Relaxed structures: Pna21 BeSiN2(010) on F-43m BAs(110)

2 cells of BeSiN2(010) on 3 of BAs(110), with [001] along [001]; the film is strained by +2.3% and +2.0% in the plane and −0.6% along its normal. The learned potential PET-MAD placed the film on the substrate, for up to three pairs of terminations. DFT then relaxed up to 6 Å on each side of the interface, with the rest of the substrate held and the rest of the film rigid, and the same atoms of each slab alone.

The interface (42 As, 42 B, 24 Be, 48 N and 24 Si atoms), relaxed in r2SCAN+rVV10:
180
Lattice="0 4.7805 0 -10.1409 0 0 0 0 53.76" pbc="T T F"
As -6.764 1.116 7.168
As -3.384 1.116 7.168
As -0.003 1.116 7.168
B -8.454 2.119 7.694
B -5.073 2.119 7.694
B -1.693 2.119 7.694
As -8.451 3.611 9.009
As -5.071 3.611 9.009
As -1.69 3.611 9.009
B -6.762 4.776 8.994
B -3.381 4.776 8.994
B -0.001 4.776 8.994
As -10.138 1.188 10.695
As -6.758 1.188 10.695
As -3.378 1.188 10.695
B -8.448 2.383 10.712
B -5.068 2.383 10.712
B -1.688 2.383 10.712
B -6.761 0 12.387
B -3.38 0 12.387
B 0 0 12.387
As -8.451 3.585 12.387
As -5.07 3.585 12.387
As -1.69 3.585 12.387
As -6.761 1.195 14.077
As -3.38 1.195 14.077
As 0 1.195 14.077
B -8.451 2.39 14.077
B -5.07 2.39 14.077
B -1.69 2.39 14.077
B -6.761 0 15.768
B -3.38 0 15.768
B 0 0 15.768
As -8.451 3.585 15.768
As -5.07 3.585 15.768
As -1.69 3.585 15.768
As -6.761 1.195 17.458
As -3.38 1.195 17.458
As 0 1.195 17.458
B -8.451 2.39 17.458
B -5.07 2.39 17.458
B -1.69 2.39 17.458
B -6.761 0 19.148
B -3.38 0 19.148
B 0 0 19.148
As -8.451 3.585 19.148
As -5.07 3.585 19.148
As -1.69 3.585 19.148
As -6.761 1.195 20.838
As -3.38 1.195 20.838
As 0 1.195 20.838
B -8.451 2.39 20.838
B -5.07 2.39 20.838
B -1.69 2.39 20.838
B -6.761 0 22.528
B -3.38 0 22.528
B 0 0 22.528
As -8.451 3.585 22.528
As -5.07 3.585 22.528
As -1.69 3.585 22.528
As -6.761 1.195 24.218
As -3.38 1.195 24.218
As 0 1.195 24.218
B -8.451 2.39 24.218
B -5.07 2.39 24.218
B -1.69 2.39 24.218
B -10.136 0.013 25.891
As -8.434 3.588 25.935
As -5.086 3.583 25.901
As -1.686 3.596 25.878
B -6.764 4.774 25.936
B -3.375 4.77 25.891
As -3.362 1.216 27.536
As -10.138 1.263 27.526
B -5.076 2.295 27.539
B -8.427 2.36 27.642
B -1.704 2.464 27.573
As -6.775 1.114 27.704
B -10.039 0.123 29.13
As -4.929 3.528 29.112
B -3.466 0.133 29.245
As -1.718 3.735 29.211
As -8.592 3.55 29.342
B -6.668 4.613 29.574
Si -9.79 1.043 30.918
Si -4.394 1.005 30.881
N -4.649 2.747 30.899
N -9.491 2.792 30.948
N -6.179 0.358 30.962
Be -1.063 3.522 31.23
Be -6.077 3.43 31.324
N -1.142 0.43 31.377
N -8.739 0.443 32.293
N -3.725 0.491 32.424
Si -7.125 1.017 32.365
N -7.062 2.782 32.449
Be -8.772 3.438 32.361
Be -3.674 3.466 32.391
N -2.035 2.84 32.519
Si -2.065 1.075 32.565
N -6.299 0.412 33.794
Be -9.658 1.04 33.831
Be -4.598 1.039 33.84
N -9.674 2.874 33.856
N -4.598 2.868 33.86
Si -6.255 3.424 33.88
Si -1.194 3.47 33.912
N -1.238 0.452 33.981
N -8.822 0.431 35.293
N -3.778 0.43 35.301
Be -7.126 1.032 35.267
Be -2.05 1.051 35.335
N -7.145 2.858 35.264
N -2.078 2.867 35.301
Si -8.805 3.438 35.271
Si -3.73 3.442 35.284
N -6.254 0.478 36.727
N -1.184 0.478 36.727
Si -9.666 1.045 36.712
Si -4.596 1.045 36.712
N -9.635 2.82 36.687
N -4.565 2.82 36.687
Be -6.286 3.427 36.713
Be -1.215 3.427 36.713
N -8.79 0.48 38.119
N -3.719 0.48 38.119
Si -7.131 1.044 38.135
Si -2.061 1.044 38.135
Be -8.823 3.43 38.135
Be -3.753 3.43 38.135
N -7.102 2.822 38.159
N -2.032 2.822 38.159
N -6.301 0.433 39.548
N -1.23 0.433 39.548
Be -9.649 1.046 39.563
Be -4.578 1.046 39.563
N -9.681 2.87 39.582
N -4.61 2.87 39.582
Si -6.265 3.444 39.566
Si -1.195 3.444 39.566
N -8.838 0.428 41.005
N -3.768 0.428 41.005
Be -7.118 1.046 40.988
Be -2.047 1.046 40.988
N -7.148 2.87 40.966
N -2.078 2.87 40.966
Si -8.804 3.443 40.983
Si -3.733 3.443 40.983
N -6.251 0.477 42.432
N -1.18 0.477 42.432
Si -9.666 1.045 42.415
Si -4.596 1.045 42.415
N -9.635 2.82 42.39
N -4.565 2.82 42.39
Be -6.286 3.427 42.416
Be -1.215 3.427 42.416
N -8.79 0.466 43.806
N -3.72 0.466 43.806
Si -7.135 1.044 43.823
Si -2.064 1.044 43.823
N -7.095 2.819 43.841
N -2.024 2.819 43.841
Be -8.808 3.438 43.781
Be -3.738 3.438 43.781
N -6.321 0.421 45.262
N -1.251 0.421 45.262
N -9.72 2.836 45.324
N -4.65 2.836 45.324
Si -6.28 3.432 45.287
Si -1.209 3.432 45.287
Be -9.697 1.037 45.366
Be -4.627 1.037 45.366
Si -8.657 3.593 46.431
Si -3.587 3.593 46.431
Be -7.369 1.144 46.45
Be -2.299 1.144 46.45
N -7.205 2.77 46.592
N -2.134 2.77 46.592
N -8.8 0.42 46.654
N -3.729 0.42 46.654

The strained slab of Pna21 BeSiN2(010) alone (24 Be, 48 N and 24 Si atoms), relaxed in r2SCAN+rVV10:
96
Lattice="0 4.7805 0 -10.1409 0 0 0 0 28.8" pbc="T T F"
N -6.175 0.378 6.646
N -1.104 0.378 6.645
N -9.655 2.803 6.586
N -4.585 2.803 6.586
Si -9.787 1.194 6.795
Si -4.717 1.194 6.795
Be -6.023 3.526 6.782
Be -0.953 3.525 6.782
N -8.733 0.439 7.919
N -3.663 0.439 7.919
Be -8.755 3.421 7.872
Be -3.684 3.422 7.872
Si -7.1 1.035 7.953
Si -2.03 1.035 7.953
N -7.072 2.809 7.984
N -2.002 2.808 7.984
N -6.292 0.425 9.406
N -1.222 0.425 9.406
N -9.671 2.85 9.438
N -4.601 2.85 9.438
Si -6.256 3.428 9.421
Si -1.186 3.428 9.421
Be -9.657 1.041 9.452
Be -4.587 1.041 9.452
Be -7.11 1.034 10.832
Be -2.039 1.034 10.833
N -7.14 2.856 10.819
N -2.07 2.856 10.819
Si -8.797 3.427 10.828
Si -3.726 3.427 10.828
N -8.822 0.42 10.851
N -3.752 0.42 10.851
N -9.625 2.812 12.236
N -4.555 2.812 12.236
N -6.244 0.47 12.277
N -1.174 0.47 12.277
Si -9.656 1.037 12.262
Si -4.586 1.037 12.262
Be -6.276 3.42 12.263
Be -1.205 3.42 12.263
N -8.78 0.472 13.669
N -3.71 0.472 13.669
Si -7.121 1.036 13.685
Si -2.051 1.036 13.685
N -7.092 2.814 13.709
N -2.022 2.814 13.709
Be -8.813 3.422 13.685
Be -3.743 3.422 13.685
N -6.291 0.425 15.098
N -1.22 0.425 15.098
Be -9.639 1.038 15.113
Be -4.568 1.038 15.113
N -9.671 2.862 15.132
N -4.6 2.862 15.132
Si -6.255 3.437 15.116
Si -1.185 3.437 15.116
Be -7.108 1.038 16.538
Be -2.037 1.038 16.538
N -7.138 2.862 16.516
N -2.068 2.862 16.516
Si -8.794 3.435 16.533
Si -3.724 3.435 16.533
N -8.828 0.42 16.555
N -3.758 0.42 16.555
N -9.625 2.812 17.939
N -4.555 2.812 17.939
N -6.241 0.469 17.982
N -1.17 0.469 17.982
Si -9.656 1.037 17.965
Si -4.586 1.037 17.965
Be -6.276 3.42 17.966
Be -1.205 3.42 17.966
Be -8.798 3.43 19.331
Be -3.728 3.43 19.331
N -8.78 0.458 19.356
N -3.71 0.458 19.356
Si -7.125 1.036 19.373
Si -2.055 1.036 19.373
N -7.085 2.811 19.391
N -2.014 2.811 19.391
N -6.311 0.414 20.812
N -1.241 0.414 20.812
Si -6.27 3.424 20.837
Si -1.199 3.424 20.837
Be -9.687 1.029 20.916
Be -4.617 1.029 20.916
N -9.71 2.828 20.874
N -4.64 2.828 20.874
Be -7.359 1.136 22
Be -2.289 1.136 22
Si -8.647 3.585 21.981
Si -3.577 3.585 21.981
N -7.195 2.763 22.142
N -2.124 2.763 22.142
N -8.79 0.412 22.204
N -3.719 0.412 22.204

The interface (42 As, 42 B, 24 Be, 48 N and 24 Si atoms), relaxed in r2SCAN+rVV10:
180
Lattice="0 4.7805 0 -10.1409 0 0 0 0 53.76" pbc="T T F"
As -6.764 1.116 7.188
As -3.384 1.116 7.188
As -0.003 1.116 7.188
B -8.454 2.119 7.715
B -5.073 2.119 7.715
B -1.693 2.119 7.715
As -8.451 3.611 9.029
As -5.071 3.611 9.029
As -1.69 3.611 9.029
B -6.762 4.776 9.014
B -3.381 4.776 9.014
B -0.001 4.776 9.014
As -10.138 1.188 10.715
As -6.758 1.188 10.715
As -3.378 1.188 10.715
B -8.448 2.383 10.732
B -5.068 2.383 10.732
B -1.688 2.383 10.732
B -6.761 0 12.408
B -3.38 0 12.408
B 0 0 12.408
As -8.451 3.585 12.408
As -5.07 3.585 12.408
As -1.69 3.585 12.408
As -6.761 1.195 14.098
As -3.38 1.195 14.098
As 0 1.195 14.098
B -8.451 2.39 14.098
B -5.07 2.39 14.098
B -1.69 2.39 14.098
B -6.761 0 15.788
B -3.38 0 15.788
B 0 0 15.788
As -8.451 3.585 15.788
As -5.07 3.585 15.788
As -1.69 3.585 15.788
As -6.761 1.195 17.478
As -3.38 1.195 17.478
As 0 1.195 17.478
B -8.451 2.39 17.478
B -5.07 2.39 17.478
B -1.69 2.39 17.478
B -6.761 0 19.168
B -3.38 0 19.168
B 0 0 19.168
As -8.451 3.585 19.168
As -5.07 3.585 19.168
As -1.69 3.585 19.168
As -6.761 1.195 20.858
As -3.38 1.195 20.858
As 0 1.195 20.858
B -8.451 2.39 20.858
B -5.07 2.39 20.858
B -1.69 2.39 20.858
B -6.761 0 22.548
B -3.38 0 22.548
B 0 0 22.548
As -8.451 3.585 22.548
As -5.07 3.585 22.548
As -1.69 3.585 22.548
As -6.761 1.195 24.238
As -3.38 1.195 24.238
As 0 1.195 24.238
B -8.451 2.39 24.238
B -5.07 2.39 24.238
B -1.69 2.39 24.238
As -8.461 3.587 25.916
As -5.058 3.571 25.879
As -1.686 3.607 25.949
B -6.768 4.749 25.895
B -3.363 0.002 25.964
B -0.01 0.026 25.974
B -5.075 2.297 27.455
As -6.775 1.135 27.568
B -8.419 2.385 27.564
As -3.355 1.185 27.74
As -10.126 1.27 27.721
B -1.707 2.457 27.667
As -5.17 3.456 29.027
As -8.41 3.467 29.27
B -6.775 4.747 29.258
As -1.813 3.836 29.398
B -9.914 0.068 29.466
B -3.823 4.738 29.693
N -9.713 0.304 31.007
N -4.438 0.299 31.023
Si -6.191 0.827 30.998
N -1.205 2.657 31.077
Si -1.126 0.924 31.173
Be -4.727 3.222 31.214
Be -9.58 3.3 31.186
N -6.203 2.491 31.353
N -7.076 0.198 32.443
Be -8.718 0.865 32.418
Be -3.725 0.885 32.444
N -2.028 0.271 32.468
N -8.788 2.667 32.543
N -3.694 2.695 32.518
Si -7.111 3.22 32.534
Si -2.075 3.285 32.512
N -9.623 0.257 33.913
N -4.55 0.261 33.916
Be -6.274 0.864 33.889
Be -1.174 0.878 33.942
N -1.172 2.697 33.881
Si -9.649 3.268 33.933
Si -4.602 3.269 33.935
N -6.251 2.699 33.986
Si -8.79 0.878 35.333
Si -3.728 0.878 35.33
N -8.832 2.648 35.337
N -3.74 2.651 35.326
Be -2.048 3.259 35.349
N -7.139 0.304 35.36
N -2.062 0.304 35.35
Be -7.101 3.267 35.364
N -9.672 0.307 36.743
N -4.601 0.307 36.743
Si -6.257 0.88 36.76
Si -1.187 0.88 36.76
N -6.291 2.646 36.781
N -1.221 2.646 36.781
Be -9.641 3.263 36.764
Be -4.571 3.263 36.764
N -7.088 0.258 38.166
N -2.018 0.258 38.166
Be -8.809 0.865 38.192
Be -3.739 0.865 38.192
N -8.778 2.696 38.206
N -3.707 2.696 38.206
Si -7.119 3.262 38.191
Si -2.049 3.262 38.191
N -9.626 0.259 39.638
N -4.556 0.259 39.638
Be -6.276 0.868 39.614
Be -1.206 0.868 39.614
N -6.243 2.698 39.598
N -1.173 2.698 39.598
Si -9.655 3.262 39.614
Si -4.584 3.262 39.614
Si -8.789 0.882 41.045
Si -3.718 0.882 41.045
N -8.824 2.65 41.027
N -3.753 2.65 41.027
Be -7.102 3.263 41.043
Be -2.031 3.263 41.043
N -7.133 0.307 41.061
N -2.063 0.307 41.061
N -9.672 0.307 42.446
N -4.601 0.307 42.446
Si -6.257 0.88 42.462
Si -1.187 0.88 42.462
N -6.285 2.647 42.483
N -1.215 2.647 42.483
Be -9.641 3.263 42.467
Be -4.571 3.263 42.467
Be -8.802 0.875 43.836
Be -3.732 0.875 43.836
N -7.092 0.255 43.856
N -2.022 0.255 43.856
N -8.786 2.705 43.899
N -3.715 2.705 43.899
Si -7.118 3.269 43.88
Si -2.048 3.269 43.88
N -6.237 2.689 45.309
N -1.167 2.689 45.309
Si -9.659 3.258 45.342
Si -4.589 3.258 45.342
N -9.646 0.247 45.364
N -4.575 0.247 45.364
Be -6.231 0.852 45.4
Be -1.16 0.852 45.4
Si -8.533 0.961 46.459
Si -3.462 0.961 46.459
Be -7.252 3.394 46.517
Be -2.182 3.394 46.517
N -8.732 2.607 46.646
N -3.661 2.607 46.646
N -7.117 0.192 46.705
N -2.046 0.192 46.705

The strained slab of Pna21 BeSiN2(010) alone (24 Be, 48 N and 24 Si atoms), relaxed in r2SCAN+rVV10:
96
Lattice="0 4.7805 0 -10.1409 0 0 0 0 28.8" pbc="T T F"
N -9.536 0.238 6.582
N -4.465 0.238 6.582
N -6.078 2.651 6.648
N -1.008 2.651 6.648
Si -5.883 1.004 6.824
Si -0.813 1.004 6.824
Be -9.661 3.438 6.765
Be -4.591 3.438 6.765
N -6.995 0.292 7.93
N -1.925 0.292 7.93
Be -8.649 0.899 7.895
Be -3.578 0.899 7.895
N -8.653 2.73 7.99
N -3.583 2.729 7.99
Si -7.003 3.3 7.951
Si -1.933 3.3 7.951
N -9.509 0.303 9.437
N -4.439 0.304 9.437
Be -6.144 0.92 9.446
Be -1.074 0.92 9.447
N -6.129 2.748 9.399
N -1.059 2.748 9.399
Si -9.533 3.314 9.416
Si -4.462 3.314 9.416
Si -8.674 0.924 10.831
Si -3.604 0.924 10.831
N -8.698 2.695 10.819
N -3.628 2.695 10.819
Be -6.986 3.305 10.834
Be -1.916 3.305 10.834
N -7.015 0.351 10.851
N -1.945 0.351 10.851
N -9.549 0.353 12.238
N -4.479 0.353 12.238
Si -6.134 0.926 12.255
Si -1.064 0.926 12.255
N -6.169 2.692 12.277
N -1.098 2.692 12.277
Be -9.519 3.309 12.259
Be -4.448 3.309 12.259
N -6.966 0.303 13.661
N -1.895 0.303 13.661
Be -8.687 0.91 13.687
Be -3.616 0.91 13.687
N -8.655 2.741 13.702
N -3.585 2.741 13.702
Si -6.997 3.308 13.687
Si -1.926 3.308 13.687
N -9.503 0.305 15.134
N -4.433 0.305 15.134
Be -6.154 0.913 15.109
Be -1.083 0.913 15.109
N -6.12 2.744 15.093
N -1.05 2.744 15.093
Si -9.532 3.308 15.11
Si -4.462 3.308 15.11
Si -8.666 0.927 16.54
Si -3.596 0.927 16.54
N -8.701 2.696 16.523
N -3.631 2.696 16.523
Be -6.979 3.309 16.538
Be -1.909 3.309 16.538
N -7.011 0.353 16.556
N -1.94 0.353 16.556
N -9.549 0.353 17.941
N -4.479 0.353 17.941
Si -6.134 0.926 17.958
Si -1.064 0.926 17.958
N -6.163 2.693 17.978
N -1.092 2.693 17.978
Be -9.519 3.309 17.962
Be -4.448 3.309 17.962
Be -8.679 0.921 19.332
Be -3.609 0.921 19.332
N -6.969 0.301 19.351
N -1.899 0.301 19.351
N -8.663 2.751 19.394
N -3.592 2.751 19.394
Si -6.995 3.314 19.375
Si -1.925 3.314 19.375
N -6.115 2.735 20.804
N -1.044 2.735 20.804
Si -9.537 3.303 20.838
Si -4.466 3.303 20.838
N -9.523 0.293 20.859
N -4.452 0.293 20.859
Be -6.108 0.898 20.895
Be -1.038 0.898 20.895
Si -8.41 1.007 21.955
Si -3.34 1.007 21.955
Be -7.13 3.44 22.012
Be -2.059 3.44 22.012
N -8.609 2.653 22.141
N -3.538 2.653 22.141
N -6.994 0.238 22.201
N -1.924 0.238 22.201
